Relaxed structures: amorphous SiO2/HfO2 with an oxide layer of 75% Al and 25% Th

Each slab has the added oxide between SiO2 below and HfO2 above. Learned potentials melted, quenched and relaxed it. DFT then relaxed only its middle, for up to 12 steps.

A slab (Al6Hf24O109Si24Th2), relaxed in r2SCAN:
165
Lattice="10.5 0 0 0 10.5 0 0 0 29" pbc="T T F"
O 4.413 2.258 5.448
O 3.94 5.146 5.498
O 2.058 3.404 5.637
O 4.41 7.723 5.752
O 5.436 10.142 5.839
O 2.868 0.084 5.908
O 1.858 6.798 5.907
Si 3.628 3.621 5.982
O 9.622 7.086 5.956
O 0.536 1.276 6.145
O 7.02 7.79 6.113
Si 4.308 0.776 6.196
Si 3.434 6.524 6.234
O 0.703 9.109 6.326
Si 5.616 8.594 6.403
O 10.113 3.799 6.477
Si 0.883 2.815 6.566
O 7.891 5.193 6.586
Si 0.564 7.515 6.584
Si 1.424 10.497 6.645
Si 8.194 6.815 6.707
O 8.135 2.381 7.298
Si 8.693 3.921 7.251
O 3.928 3.719 7.571
O 4.317 1.161 7.788
O 3.536 6.479 7.844
O 5.439 8.671 8.02
O 1.507 2.741 8.082
O 0.491 7.145 8.18
O 1.609 0.13 8.267
O 6.822 0.281 8.316
O 8.406 7.182 8.288
Si 4.563 2.6 8.525
Si 7.302 1.797 8.582
O 6.127 2.892 8.623
O 8.848 4.271 8.811
Si 1.221 1.483 9.069
Si 9.74 7.282 9.226
Si 6.03 9.64 9.17
Si 3.519 6.441 9.501
O 10.377 2.044 9.739
O 4.696 10.235 9.917
O 7.985 1.989 10.004
O 3.604 4.917 10.031
O 4.214 2.377 10.094
Si 9.174 3.119 10.055
O 10.466 8.55 10.078
O 2.272 7.28 10.153
O 7.045 9.009 10.24
O 2.191 1.114 10.332
O 4.783 7.148 10.305
O 9.232 6.44 10.532
Si 3.744 0.823 10.642
Si 1.243 8.138 11.059
O 9.191 3.752 11.503
Hf 4.589 3.947 11.524
O 6.199 5.271 11.561
Si 5.306 6.643 11.77
Si 7.16 9.013 11.867
O 1.9 9.333 11.914
Si 9.431 7.069 12.031
O 4.154 0.84 12.147
O 0.536 7.212 12.221
O 6.037 2.751 12.34
O 8.664 8.517 12.269
O 6.144 7.844 12.427
O 6.871 10.423 12.505
O 4.153 5.884 12.691
Al 5.695 1.111 12.925
O 3.392 3.503 13.02
Th 7.754 4.122 13.223
O 8.78 6.237 13.231
O 1.831 1.025 13.348
Si 2.151 9.957 13.427
O 3.524 9.334 13.988
Al 2.461 2.431 14.088
Al 3.421 4.98 14.147
O 5.193 0.951 14.575
O 1.062 9.434 14.62
O 1.754 4.035 14.729
O 9.391 4.026 14.714
O 7.224 2.44 14.916
O 6.942 5.575 15.12
O 10.415 1.46 15.345
O 3.163 6.313 15.286
Th 8.332 7.555 15.275
O 6.367 8.475 15.345
O 4.534 4.162 15.407
Al 0.295 4.756 15.466
Hf 4.792 9.618 15.524
O 3.093 1.873 15.671
O 0.2 6.512 15.652
Si 0.162 10.377 15.672
O 9.374 9.45 15.883
Hf 5.374 2.346 16.087
Hf 8.793 2.631 16.204
Hf 1.877 7.578 16.317
Al 3.744 5.25 16.725
Si 6.818 5.261 16.724
O 3.255 9.095 16.811
O 5.61 0.416 16.898
Hf 1.543 2.28 16.897
O 0.034 3.687 16.909
O 1.074 0.106 17.027
O 7.045 3.687 17.044
O 8.12 6.155 17.229
O 5.387 5.812 17.398
O 2.928 3.814 17.49
O 8.859 1.237 17.572
O 2.564 6.24 17.617
O 1.111 8.075 18.173
O 4.989 2.34 18.312
O 8.819 8.457 18.591
O 5.803 8.726 18.607
O 2.068 1.808 18.694
Hf 2.153 9.733 18.717
Hf 5.561 0.211 18.87
Hf 9.101 10.356 18.929
Hf 3.463 3.123 19.24
Hf 8.96 6.631 19.156
Hf 5.179 7.022 19.235
Al 2.003 6.698 19.31
O 3.345 7.956 19.417
O 0.334 5.889 19.609
O 3.759 0.126 19.654
O 7.334 0.292 19.712
O 3.683 5.261 19.698
O 7.147 5.979 19.681
O 0.419 10.382 19.676
O 2.006 1.616 21.314
O 5.507 1.614 21.312
O 9.008 1.614 21.312
O 2.006 6.867 21.322
O 5.505 6.865 21.317
O 9.011 6.864 21.32
O 2.008 4.341 21.514
O 5.507 4.34 21.513
O 9.01 4.339 21.512
O 2.009 9.589 21.511
O 5.509 9.588 21.509
O 9.012 9.587 21.512
Hf 0.26 0.203 21.799
Hf 3.759 0.203 21.797
Hf 7.261 0.202 21.796
Hf 0.259 5.455 21.806
Hf 3.758 5.455 21.805
Hf 7.259 5.453 21.803
Hf 2.007 2.867 22.9
Hf 5.508 2.865 22.898
Hf 9.009 2.865 22.898
Hf 2.009 8.12 22.904
Hf 5.509 8.118 22.901
Hf 9.011 8.117 22.902
O 0.256 1.571 23.271
O 3.76 1.573 23.268
O 7.258 1.573 23.266
O 0.258 4.012 23.328
O 3.757 4.013 23.328
O 7.258 4.013 23.326
O 0.257 6.822 23.28
O 3.764 6.824 23.276
O 7.256 6.825 23.271
O 0.261 9.264 23.327
O 3.758 9.266 23.324
O 7.26 9.265 23.323

A slab (Al6Hf24O109Si24Th2), relaxed in r2SCAN:
165
Lattice="10.5 0 0 0 10.5 0 0 0 29" pbc="T T F"
O 0.461 9.756 5.219
O 0.655 1.933 5.324
O 9.621 7.134 5.414
O 3.019 0.403 5.652
O 9.746 4.379 5.718
Si 1.363 0.512 5.828
Si 9.87 8.713 5.913
O 8.379 9.39 5.902
Si 10.28 2.947 6.309
O 5.738 10.232 6.332
Si 9.252 5.818 6.362
Si 4.124 10.233 6.709
O 8.962 2.128 6.847
O 7.651 5.815 6.767
O 4.944 6.432 6.846
O 3.642 8.702 6.77
Si 7.14 9.61 6.96
O 2.16 6.698 7.309
O 1.25 0.537 7.445
O 0.056 8.493 7.365
Si 3.674 7.267 7.481
O 0.745 3.134 7.625
Si 6.43 6.566 7.56
O 6.796 8.162 7.623
O 10.139 5.967 7.718
Si 0.728 7.141 7.961
O 7.773 0.113 8.073
O 4.055 0.388 8.203
Si 8.644 1.46 8.299
Si 0.999 1.764 8.482
O 10.039 1.363 9.121
O 6.143 5.999 9.082
O 3.961 7.389 9.076
O 7.62 2.351 9.222
O 1.035 7.329 9.539
Si 3.59 1.02 9.623
O 2.11 1.706 9.593
Si 4.948 6.512 10.02
O 4.392 2.344 10.097
O 4.228 5.113 10.429
O 3.666 10.266 10.631
Si 7.574 2.661 10.817
O 9.713 6.072 10.899
Si 4.634 3.637 11.049
Si 0.403 7.139 10.998
O 8.773 3.722 11.081
O 6.207 3.428 11.319
O 5.529 7.356 11.278
O 10.22 8.551 11.452
O 7.886 1.398 11.742
Si 8.839 5.113 11.845
O 7.363 5.701 12.047
O 1.494 6.497 12.101
Si 3.344 10.09 12.216
O 3.641 3.815 12.356
Si 6.649 7.075 12.448
O 7.838 8.163 12.635
O 2.416 8.87 12.63
O 2.714 0.982 12.696
Al 2.535 5.166 12.757
Si 9.364 8.722 12.836
O 4.805 9.818 12.967
Al 8.724 1.325 13.247
O 9.518 4.972 13.304
O 9.238 10.165 13.549
O 10.038 2.382 13.65
O 1.476 4.149 13.722
Al 1.727 7.715 13.701
O 5.823 6.842 13.814
O 3.205 6.339 13.943
O 10.362 7.895 13.862
Si 10.396 3.869 14.096
Th 3.038 2.29 14.396
O 7.487 1.747 14.524
Si 4.936 9.666 14.561
O 5.104 3.031 14.74
Si 4.57 6.734 14.824
O 6.435 9.704 15.056
O 3.819 0.148 15.261
O 4.298 8.308 15.261
Si 6.523 2.83 15.402
O 1.808 8.198 15.426
O 7.36 4.152 15.659
O 10.251 4.167 15.699
Al 7.309 0.46 15.752
O 1.808 2.416 16.11
Th 10.123 8.741 16.143
O 4.857 5.935 16.162
O 8.892 6.92 16.256
Al 2.889 9.405 16.29
O 8.799 0.199 16.541
O 6.306 1.662 16.675
O 1.377 10.234 16.788
Hf 8.591 5.125 16.915
Al 0.948 3.659 16.99
O 2.429 4.448 17.779
O 3.746 9.871 17.851
O 10.423 4.966 18.046
O 6.307 8.125 17.95
O 0.166 2.417 18.108
O 8.047 3.212 18.116
Hf 5.316 6.416 18.088
O 0.389 7.747 18.079
O 3.356 7.193 18.247
Hf 8.767 1.318 18.349
O 7.154 5.554 18.287
Hf 1.669 0.917 18.411
O 3.46 1.971 18.357
Hf 5.189 0.893 18.576
Hf 1.621 6.163 18.609
O 7.18 0.181 18.827
O 10.164 10.472 18.865
O 4.977 4.77 19.367
Hf 3.321 3.574 19.642
Hf 7.058 3.999 19.717
Hf 3.529 8.717 19.681
Hf 6.843 8.82 19.7
Hf 0.104 8.795 19.797
O 1.926 9.973 19.797
Hf 10.339 3.712 19.86
O 5.415 2.314 20.017
O 5.074 10.031 20.025
O 1.661 4.834 20.134
O 8.718 8.075 20.077
O 8.871 2.137 20.241
O 1.673 2.247 20.189
O 5.26 7.448 20.176
O 1.737 7.477 20.245
O 8.759 4.81 20.297
O 3.493 3.411 21.861
O 6.995 3.412 21.862
O 10.496 3.409 21.864
O 3.497 8.661 21.859
O 6.999 8.662 21.858
O 10.499 8.662 21.858
O 3.495 0.884 22.054
O 6.998 0.886 22.056
O 10.496 0.883 22.058
O 3.497 6.134 22.057
O 6.994 6.134 22.056
O 10.493 6.134 22.058
Hf 1.745 1.998 22.346
Hf 5.247 1.998 22.343
Hf 8.747 1.999 22.347
Hf 1.745 7.248 22.342
Hf 5.246 7.249 22.343
Hf 8.743 7.248 22.344
Hf 3.495 4.661 23.446
Hf 6.993 4.662 23.446
Hf 10.494 4.662 23.448
Hf 3.495 9.912 23.444
Hf 6.997 9.912 23.444
Hf 10.496 9.909 23.445
O 1.746 3.366 23.819
O 5.245 3.365 23.816
O 8.747 3.367 23.819
O 1.745 8.616 23.813
O 5.248 8.618 23.814
O 8.746 8.617 23.815
O 1.746 0.557 23.871
O 5.245 0.558 23.868
O 8.745 0.558 23.873
O 1.745 5.807 23.869
O 5.245 5.808 23.871
O 8.742 5.808 23.872

A slab (Al6Hf24O109Si24Th2), relaxed in r2SCAN:
165
Lattice="10.5 0 0 0 10.5 0 0 0 29" pbc="T T F"
O 3.448 8.718 5.24
O 0.634 7.739 5.394
O 6.03 9.548 5.369
O 8.596 8.468 5.728
O 4.009 0.845 5.836
O 7.993 0.663 6.001
Si 2.166 7.961 5.965
Si 4.506 9.771 5.951
O 9.42 3.087 6.12
Si 7.485 9.611 6.142
O 9.349 5.873 6.211
O 2.666 6.396 6.192
O 3.148 3.468 6.303
Si 9.773 7.464 6.284
O 10.472 0.589 6.386
Si 9.185 1.55 6.679
Si 3.411 1.947 6.899
Si 9.834 4.478 6.925
Si 2.521 4.906 6.9
O 0.948 4.583 7.074
O 1.863 9.152 7.08
Si 1.078 0.036 7.441
O 4.611 9.432 7.549
O 2.069 1.305 7.557
O 7.209 9.273 7.705
O 10.144 7.732 7.861
O 4.399 2.02 8.196
O 8.902 1.745 8.279
O 3.348 5.159 8.257
O 9.188 4.302 8.413
Si 5.838 8.989 8.503
O 0.243 10.16 8.781
O 5.655 7.423 8.892
Si 10.348 8.593 9.186
Si 8.919 3.011 9.348
Si 4.638 0.997 9.51
O 5.708 10.252 9.513
Si 3.395 5.136 9.881
O 1.078 7.891 9.965
O 8.921 8.315 9.968
O 3.23 0.421 10.15
O 7.557 3.341 10.174
O 1.892 5.482 10.311
O 3.702 3.696 10.491
Si 5.12 7.546 10.474
O 10.039 2.823 10.556
O 4.54 6.052 10.64
O 5.334 1.793 10.72
O 3.831 8.501 10.781
Si 1.175 6.698 11.076
O 6.508 8.273 11.07
Si 8.097 8.611 11.318
Si 2.952 9.799 11.301
O 10.185 6.364 11.497
O 1.319 9.787 11.536
Si 4.612 2.943 11.574
Si 7.408 3.723 11.766
O 8.942 9.951 11.767
Si 9.919 2.599 12.17
O 5.863 3.725 12.238
O 8 5.116 12.202
O 2.049 6.955 12.435
Si 10.473 10.163 12.382
O 0.114 1.241 12.639
O 8.338 2.604 12.558
O 3.678 2.378 12.739
Al 9.148 6.185 12.847
O 8.12 7.754 12.794
O 3.512 10.043 12.831
O 0.238 3.659 13.148
O 5.368 7.923 13.545
O 10.478 9.394 13.774
Al 1.49 6.351 13.963
Si 6.889 7.757 14.017
Hf 3.707 1.12 14.233
O 10.24 6.42 14.204
Si 1.006 3.584 14.579
O 7.182 6.322 14.633
Hf 3.719 8.617 14.554
O 2.09 4.805 14.664
O 1.912 2.228 14.92
O 1.952 7.639 15.047
O 5.042 10.22 15.03
O 7.437 8.835 15.125
O 2.507 10.289 15.356
O 4.697 2.313 15.473
Th 10.294 8.398 15.659
O 0.091 3.651 15.902
O 5.377 4.601 16.104
Al 6.359 9.819 16.131
Al 1.513 0.955 16.17
O 7.861 4.263 16.222
Al 6.796 5.682 16.163
O 4.426 7.776 16.16
O 7.327 0.808 16.448
Hf 6.49 2.737 16.412
O 10.409 0.398 16.472
Th 3.495 3.847 16.829
O 9.19 6.551 16.806
Hf 9.498 4.331 17.452
O 2.319 1.757 17.559
O 6.341 6.402 17.733
Hf 8.955 0.81 17.809
O 5.871 9.27 17.801
O 0.593 8.528 17.881
O 5.242 2.608 17.971
O 8.598 9.264 18.032
O 7.859 2.655 18.064
Hf 4.562 7.599 18.082
O 3.592 5.732 18.156
O 0.579 5.564 18.254
O 10.275 2.555 18.517
Hf 9.564 7.292 18.604
O 8.655 5.237 19.086
O 2.874 8.008 19.214
Hf 1.47 2.075 19.319
O 2.255 3.89 19.529
Hf 2.037 5.922 19.469
Al 1.384 8.964 19.515
Hf 7.03 9.335 19.511
O 8.031 0.642 19.627
Hf 6.496 2.146 19.555
Hf 6.869 5.85 19.615
O 0.84 0.182 19.802
O 8.066 7.588 19.912
O 5.559 7.515 19.985
O 5.561 0.44 20.061
O 5.926 4.058 20.081
O 0.51 7.452 20.119
O 1.601 2.231 21.68
O 6.851 2.221 21.681
O 1.604 5.719 21.675
O 6.853 5.723 21.678
O 1.603 9.222 21.679
O 6.854 9.217 21.68
O 4.326 2.22 21.874
O 9.574 2.225 21.871
O 4.328 5.72 21.871
O 9.577 5.723 21.868
O 4.328 9.219 21.871
O 9.579 9.226 21.874
Hf 0.192 0.476 22.164
Hf 5.442 0.47 22.165
Hf 0.194 3.974 22.161
Hf 5.443 3.972 22.164
Hf 0.195 7.472 22.159
Hf 5.446 7.47 22.164
Hf 2.858 2.222 23.262
Hf 8.108 2.222 23.264
Hf 2.859 5.72 23.26
Hf 8.111 5.721 23.261
Hf 2.859 9.219 23.262
Hf 8.109 9.22 23.263
O 1.565 0.477 23.633
O 6.815 0.471 23.634
O 1.566 3.978 23.637
O 6.817 3.974 23.634
O 1.567 7.471 23.631
O 6.818 7.472 23.638
O 4.005 0.469 23.687
O 9.256 0.473 23.689
O 4.008 3.97 23.688
O 9.258 3.972 23.687
O 4.008 7.47 23.688
O 9.259 7.471 23.684

A slab (Al6Hf24O109Si24Th2), relaxed in r2SCAN:
165
Lattice="10.5 0 0 0 10.5 0 0 0 29" pbc="T T F"
O 6.463 9.793 5.417
O 0.962 0.732 5.47
O 8.982 10.395 5.478
O 3.79 0.089 5.698
O 9.45 2.54 5.718
O 8.366 7.775 5.655
O 7.145 3.904 5.798
O 9.337 5.275 6.028
Si 7.912 9.303 5.996
Si 9.97 1.032 6.078
O 4.889 5.607 6.101
O 4.597 8.189 6.145
Si 2.286 0.317 6.334
O 4.737 3.018 6.341
Si 5.062 9.721 6.255
Si 8.681 3.822 6.365
Si 5.747 4.28 6.532
Si 9.066 6.73 6.709
Si 4.341 6.861 7.006
O 0.046 7.358 7.04
O 1.889 9.407 7.046
O 2.49 1.681 7.208
O 2.732 6.909 7.351
Si 3.699 2.698 7.53
Si 1.471 7.931 7.603
O 7.829 9.237 7.629
O 9.979 0.842 7.694
O 5.452 10.163 7.794
O 8.748 3.639 7.985
O 8.011 6.479 7.969
O 3.157 4.156 8.071
O 6.177 4.528 8.083
O 5.326 6.929 8.315
O 4.516 2.015 8.749
O 0.675 4.201 8.709
Si 6.609 5.971 8.69
Si 6.807 9.943 8.684
Si 9.282 0.72 9.13
O 7.647 0.778 9.11
O 1.039 8.157 9.238
Si 9.719 3.581 9.264
Si 2.206 4.116 9.389
O 9.62 9.825 9.818
O 9.859 2.04 9.896
O 6.106 9.265 9.961
O 3.541 0.053 10.108
O 3.718 7.972 10.075
Si 3.849 1.649 10.15
O 2.548 2.698 10.207
O 2.744 5.401 10.213
O 7.004 6.222 10.261
O 8.757 4.191 10.399
Si 0.083 8.697 10.484
Si 4.539 9.319 10.539
Si 3.097 6.784 10.979
O 9.493 7.484 11.02
O 5.022 1.783 11.267
Si 7.967 6.823 11.457
O 1.695 7.186 11.706
O 0.39 4.009 11.768
O 0.619 9.492 11.8
O 4.769 9.336 12.104
O 4.114 6.697 12.281
Th 8.818 3.434 12.419
O 8.649 5.681 12.433
O 7.015 7.652 12.434
Hf 0.281 5.962 12.603
Si 4.843 2.154 12.836
O 3.604 3.155 12.808
Al 5.362 7.92 12.888
O 0.973 1.243 13.183
O 6.28 2.867 13.277
Si 0.85 10.098 13.335
Hf 1.749 3.219 13.361
O 2.07 5.295 13.381
O 4.556 0.994 13.901
Hf 2.677 7.19 13.918
O 2.255 9.359 13.926
O 10.209 4.306 14.061
O 0.556 7.259 14.139
O 4.514 8.038 14.444
O 10.178 9.667 14.371
O 7.868 4.121 14.69
Si 6.319 3.611 14.789
O 5.204 4.764 14.797
O 2.149 2.9 15.241
Al 10.046 8.137 15.367
Th 3.989 10.128 15.461
Al 9.312 4.763 15.563
O 2.916 6.363 15.816
O 9.093 6.552 15.781
O 6.234 9.755 15.774
O 6.178 2.571 15.982
Al 4.493 5.534 16.158
O 1.815 0.379 16.593
O 8.839 9.126 16.61
O 10.472 3.997 16.662
Hf 1.195 2.291 16.787
O 5.702 6.657 16.817
O 0.766 8.137 16.823
Si 7.325 9.723 16.92
Al 2.171 7.137 17.252
Hf 7.555 6.827 17.352
O 4.477 1.044 17.519
O 10.005 1.278 17.549
O 4.247 4.411 17.459
Al 5.984 1.977 17.569
O 8.365 4.926 17.607
O 7.296 0.665 17.7
O 3.528 8.205 17.655
Hf 0.378 9.92 17.841
O 6.848 8.66 18.123
O 1.723 5.817 18.384
O 1.685 3.162 18.55
Hf 0.043 4.638 18.576
O 6.899 2.769 18.912
Hf 5.026 7.867 18.891
Hf 8.646 1.28 19.108
Hf 3.29 4.468 19.111
O 1.753 10.305 19.144
Hf 3.43 0.784 19.235
O 6.738 6.325 19.179
Hf 7.617 4.599 19.45
O 9.549 10.049 19.462
O 9.508 3.076 19.607
O 9.486 5.906 19.644
O 4.15 2.708 19.714
O 4.238 6.211 19.687
O 4.606 9.739 19.693
O 3.082 1.02 21.335
O 8.335 1.026 21.321
O 3.083 4.509 21.342
O 8.335 4.522 21.321
O 3.085 8.008 21.335
O 8.337 8.02 21.319
O 0.36 1.022 21.531
O 5.605 1.022 21.519
O 0.36 4.52 21.534
O 5.607 4.52 21.524
O 0.363 8.022 21.526
O 5.609 8.018 21.515
Hf 4.488 2.77 21.821
Hf 9.744 2.772 21.813
Hf 4.49 6.268 21.82
Hf 9.746 6.272 21.809
Hf 4.492 9.768 21.812
Hf 9.747 9.772 21.81
Hf 1.828 1.018 22.922
Hf 7.076 1.022 22.904
Hf 1.826 4.517 22.926
Hf 7.079 4.522 22.906
Hf 1.827 8.017 22.92
Hf 7.079 8.021 22.901
O 3.119 2.762 23.299
O 5.927 2.771 23.34
O 8.366 2.775 23.278
O 0.675 6.272 23.346
O 3.118 6.266 23.294
O 5.928 6.275 23.34
O 8.367 6.276 23.273
O 0.676 9.769 23.347
O 3.119 9.763 23.283
O 5.928 9.772 23.334
O 8.366 9.772 23.271
O 0.675 2.769 23.35

A slab (Al6Hf24O109Si24Th2), relaxed in r2SCAN:
165
Lattice="10.5 0 0 0 10.5 0 0 0 29" pbc="T T F"
O 3.967 4.629 5.288
O 3.258 1.998 5.523
O 1.226 3.705 5.579
O 4.621 7.228 5.62
Si 2.859 3.557 5.883
O 6.643 5.344 5.95
Si 5.016 5.669 6.035
O 9.304 4.615 6.331
O 6.356 9.007 6.285
O 3.869 9.921 6.339
O 9.648 1.973 6.351
O 8.404 7.239 6.388
O 8.76 9.915 6.512
Si 10.417 3.417 6.561
Si 4.815 8.59 6.554
Si 8.084 5.656 6.715
Si 3.644 0.997 6.769
Si 7.81 8.662 6.917
Si 8.967 0.831 7.3
O 5.014 1.647 7.358
O 2.965 3.715 7.494
O 4.716 5.544 7.612
O 2.458 1.23 7.912
O 7.546 1.38 7.858
O 0.539 3.223 8.08
O 4.599 8.04 8.084
O 8.011 5.58 8.344
O 2.336 6.853 8.268
Si 2.073 2.758 8.446
Si 6.07 1.26 8.505
Si 3.93 6.607 8.51
O 9.85 0.458 8.594
O 7.625 8.585 8.55
O 5.637 10.237 8.874
O 10.43 6.488 9.068
O 0.984 8.976 9.159
Si 1.234 7.383 9.377
Si 9.03 5.829 9.582
Si 6.695 9.307 9.68
Si 0.223 10.25 9.778
O 5.994 2.133 9.857
O 2.256 2.982 10.041
O 4.316 6.293 10.04
O 9.147 4.279 10.086
O 1.444 0.621 10.37
O 7.371 10.493 10.624
O 6.026 8.246 10.656
O 8.588 6.697 10.841
O 1.717 7.162 10.938
Si 6.656 1.369 11.124
Si 1.459 2.04 11.116
O 9.851 9.867 11.087
Si 5.202 6.978 11.21
O 10.4 2.421 11.267
Si 9.147 3.38 11.383
O 7.769 2.446 11.697
O 6.143 5.998 12.025
O 5.548 0.993 12.23
Si 2.598 6.819 12.26
O 4.078 7.565 12.264
O 2.068 1.993 12.58
O 2.752 5.273 12.574
Si 9.393 9.874 12.646
O 9.09 4.208 12.775
O 8.266 8.766 12.884
Th 8.049 6.566 12.965
O 4.828 3.271 13.31
O 9.082 0.823 13.362
Si 5 1.721 13.59
O 2.091 7.585 13.632
O 0.22 9.467 13.561
Al 3.586 4.401 13.858
Hf 7.938 2.914 13.994
Si 2.234 1.885 14.217
O 3.692 1.041 14.262
Si 0.864 8.295 14.446
O 6.366 1.528 14.558
O 7.11 4.54 14.581
O 10.194 7.159 14.678
O 2.467 3.381 14.758
O 6.647 7.142 14.81
O 1.054 1.123 14.983
O 4.244 5.574 14.973
Al 9.818 0.868 15.056
Th 4.448 7.644 15.23
O 9.013 2.396 15.45
Al 6.852 0.219 15.661
O 8.551 10.2 15.746
Al 7.016 5.739 15.825
O 1.565 8.806 15.807
O 5.48 9.614 15.781
Al 9.894 6.698 16.32
O 8.636 5.503 16.486
O 6.069 6.13 17.217
O 6.81 0.678 17.398
O 0.58 6.003 17.35
O 9.839 8.115 17.4
O 10.472 0.324 17.5
O 3.413 0.366 17.549
O 3.682 8.315 17.459
O 3.356 5.693 17.646
O 3.409 3.199 17.695
O 6.964 3.616 17.726
Hf 1.743 9.767 17.654
O 10.332 3.464 17.808
O 6.94 8.608 17.799
Hf 8.65 9.758 17.844
Hf 5.17 9.768 17.934
Al 8.684 4.32 18.016
Hf 1.713 4.472 18.041
Hf 5.032 4.519 18.027
O 8.621 5.87 19.021
Hf 3.39 1.762 19.127
Hf 10.406 1.828 19.087
Hf 6.918 1.978 19.087
Hf 10.397 7.03 19.137
Hf 3.403 7.059 19.122
Hf 6.879 7.077 19.097
O 1.643 0.678 19.285
O 8.621 0.729 19.25
O 1.603 8.435 19.258
O 5.202 0.717 19.36
O 5.154 5.888 19.507
O 1.665 3.148 19.605
O 5.165 3.197 19.59
O 8.62 3.212 19.577
O 1.642 5.856 19.563
O 5.102 8.441 19.573
O 8.725 8.418 19.614
O 3.4 2.053 21.236
O 6.897 2.054 21.234
O 10.396 2.052 21.231
O 3.4 7.303 21.234
O 6.893 7.303 21.236
O 10.398 7.302 21.231
O 3.401 4.58 21.427
O 6.894 4.58 21.428
O 10.399 4.578 21.426
O 3.401 9.829 21.427
O 6.896 9.831 21.426
O 10.398 9.829 21.426
Hf 1.65 3.464 21.714
Hf 5.147 3.462 21.718
Hf 8.647 3.464 21.716
Hf 1.648 8.715 21.713
Hf 5.148 8.712 21.717
Hf 8.647 8.715 21.715
Hf 3.401 0.799 22.818
Hf 6.899 0.8 22.818
Hf 10.399 0.802 22.816
Hf 3.4 6.049 22.818
Hf 6.897 6.048 22.82
Hf 10.399 6.049 22.815
O 1.644 2.095 23.188
O 5.152 2.093 23.194
O 8.65 2.094 23.191
O 1.651 4.901 23.241
O 5.146 4.899 23.249
O 8.648 4.9 23.242
O 1.645 7.343 23.184
O 5.148 7.342 23.192
O 8.65 7.341 23.186
O 1.651 10.154 23.239
O 5.149 10.15 23.245
O 8.647 10.152 23.241

A slab (Al6Hf24O109Si24Th2), relaxed in r2SCAN:
165
Lattice="10.5 0 0 0 10.5 0 0 0 29" pbc="T T F"
O 2.502 4.258 5.102
O 5.231 5.897 5.324
O 10.445 3.09 5.52
Si 3.899 4.96 5.751
O 7.493 2.953 5.946
O 7.966 6.501 5.981
Si 1.437 3.488 6.115
O 4.702 3.563 6.079
Si 9.06 3.06 6.461
Si 6.396 6.218 6.468
O 0.376 6.528 6.494
O 3.147 6.063 6.724
O 2.119 2.193 6.779
Si 6.14 3.351 6.828
Si 9.309 6.097 6.864
O 9.16 4.525 7.105
O 5.918 7.503 7.324
O 6.425 4.864 7.405
Si 1.668 5.991 7.414
O 9.197 1.808 7.494
O 1.319 4.409 7.475
O 5.834 2.175 7.898
O 3.481 0.656 8.144
O 5.696 10.062 8.062
Si 2.323 1.757 8.332
O 9.209 6.753 8.312
Si 6.169 8.598 8.483
Si 5.029 0.92 8.562
O 7.749 8.847 8.675
O 0.892 1.212 8.853
O 1.892 6.64 8.894
Si 9.854 1.72 8.977
O 2.987 2.832 9.378
Si 8.796 7.839 9.39
O 8.789 0.677 9.639
O 10.273 8.471 9.693
O 5.607 7.96 9.883
Si 1.2 7.689 10.02
O 5.053 1.269 10.137
O 10.013 2.843 10.22
O 2.196 8.873 10.54
Si 3.752 2.123 10.649
O 7.972 7.082 10.594
Si 6.39 7.086 11.05
Si 8.179 0.681 11.129
O 2.677 1.056 11.191
O 5.697 5.597 11.152
O 0.745 6.678 11.209
O 7.084 10.115 11.344
O 4.373 3.219 11.639
O 7.938 2.248 11.666
Si 2.679 9.975 11.7
Si 9.578 2.472 11.752
O 9.69 0.746 12.036
Si 4.758 4.713 12.147
O 4.176 9.673 12.12
O 3.324 5.431 12.427
Al 5.833 9.526 12.421
O 6.232 7.804 12.497
Si 0.193 7.092 12.672
O 9.896 8.476 12.743
O 1.662 10.015 12.925
O 10.245 3.235 12.957
O 9.625 5.986 13.196
Al 10.49 10.028 13.209
O 5.53 4.465 13.559
O 1.522 6.974 13.627
Si 2.532 5.724 13.821
O 6.373 10.206 13.95
O 1.628 4.446 14.31
Si 0.241 3.637 14.481
O 7.388 6.146 14.612
Si 8.962 5.922 14.668
O 9.867 10.251 14.811
Al 5.633 5.741 14.897
O 3.733 6.023 14.874
Th 5.886 2.336 15.034
O 9.537 4.499 15.224
Th 7.293 8.744 15.264
O 0.37 2.352 15.415
O 4.027 1.377 15.626
O 7.839 1.536 15.723
O 9.436 7.14 15.674
O 5.556 7.432 15.698
O 5.694 4.408 16.085
Hf 9.805 0.955 16.327
O 3.183 9.388 16.358
O 1.757 7.02 16.517
Si 4.186 0.129 16.648
Hf 3.657 7.347 16.589
O 5.799 10.244 16.567
Al 0.129 7.001 16.959
O 8.42 9.903 17
Al 7.1 0.834 17.34
O 5.954 2.242 17.437
O 4.177 5.832 17.881
O 0.514 0.344 17.974
Hf 5.407 4.161 18.089
O 10.319 5.672 18.064
O 3.731 0.421 18.223
O 8.552 1.96 18.156
O 0.12 8.224 18.333
O 7.534 7.546 18.439
O 7.359 4.672 18.489
O 3.658 8.181 18.512
O 0.584 3.098 18.581
O 3.603 3.223 18.639
Hf 2.037 9.387 18.632
Hf 9.236 4.071 18.733
Hf 8.619 9.13 18.907
O 6.949 10.458 18.988
Al 2.055 3.888 19.156
Hf 0.339 1.385 19.839
O 2.044 5.494 19.795
Hf 3.78 1.598 19.875
Hf 0.28 6.692 19.945
Hf 3.942 6.698 19.864
Hf 7.574 1.494 20.025
O 5.43 5.242 19.964
Hf 7.195 6.334 19.981
O 2.064 0.236 20.091
O 9.231 0.171 20.194
O 5.656 2.31 20.328
O 9.152 5.373 20.263
O 1.933 8.017 20.336
O 9.181 2.77 20.444
O 2.094 2.691 20.494
O 5.628 7.73 20.479
O 9.127 7.917 20.484
O 0.36 1.468 22.084
O 3.857 1.468 22.084
O 7.359 1.47 22.083
O 0.361 6.718 22.086
O 3.858 6.718 22.087
O 7.362 6.719 22.086
O 0.365 3.995 22.28
O 3.864 3.994 22.28
O 7.364 3.997 22.278
O 0.363 9.244 22.28
O 3.863 9.244 22.28
O 7.364 9.245 22.277
Hf 2.113 2.88 22.57
Hf 5.614 2.881 22.567
Hf 9.114 2.882 22.568
Hf 2.113 8.13 22.572
Hf 5.613 8.132 22.569
Hf 9.113 8.131 22.57
Hf 0.364 0.217 23.668
Hf 3.864 0.217 23.668
Hf 7.364 0.217 23.666
Hf 0.365 5.466 23.67
Hf 3.865 5.465 23.67
Hf 7.365 5.466 23.669
O 2.11 1.51 24.043
O 5.611 1.511 24.039
O 9.111 1.511 24.039
O 2.111 6.76 24.045
O 5.611 6.761 24.042
O 9.113 6.761 24.043
O 2.116 4.318 24.095
O 5.616 4.319 24.094
O 9.115 4.32 24.093
O 2.114 9.569 24.094
O 5.615 9.57 24.093
O 9.113 9.569 24.093
